Relaxed crystal structures

Y5As4Te (Immm), relaxed in r2SCAN+rVV10:
{"group": "Immm", "cell": {"a": 4.138, "b": 5.883, "c": 20.803}, "sites": [["Y", "2a", 0, 0, 0], ["Y", "4i", 0, 0, 0.1986], ["Y", "4i", 0, 0, 0.3889], ["As", "4j", 0.5, 0, 0.0994], ["As", "4j", 0.5, 0, 0.2969], ["Te", "2d", 0.5, 0, 0.5]]}

Ba4As2Te (I-42d), relaxed in r2SCANh:
{"group": "I-42d", "cell": {"a": 10.18, "c": 10.115}, "sites": [["Ba", "16e", 0.0712, 0.3241, 0.9329], ["As", "8d", 0.3715, 0.25, 0.125], ["Te", "4a", 0, 0, 0]]}

Sr5As2Te2 (Cmcm), relaxed in r2SCAN+rVV10:
{"group": "Cmcm", "cell": {"a": 4.523, "b": 15.471, "c": 18.731}, "sites": [["Sr", "4c", 0, 0.1668, 0.25], ["Sr", "8f", 0, 0.3488, 0.5464], ["Sr", "8f", 0, 0.1063, 0.6452], ["As", "8f", 0, 0.2666, 0.1111], ["Te", "4a", 0, 0, 0], ["Te", "4c", 0, 0.5117, 0.25]]}

Y4As2Te3 (P-3m1), relaxed in r2SCAN+rVV10:
{"group": "P-3m1", "cell": {"a": 4.245, "c": 17.155}, "sites": [["Te", "1a", 0, 0, 0], ["Y", "2d", "1/3", "2/3", 0.1184], ["As", "2d", "2/3", "1/3", 0.2014], ["Y", "2c", 0, 0, 0.3088], ["Te", "2d", "1/3", "2/3", 0.4054]]}
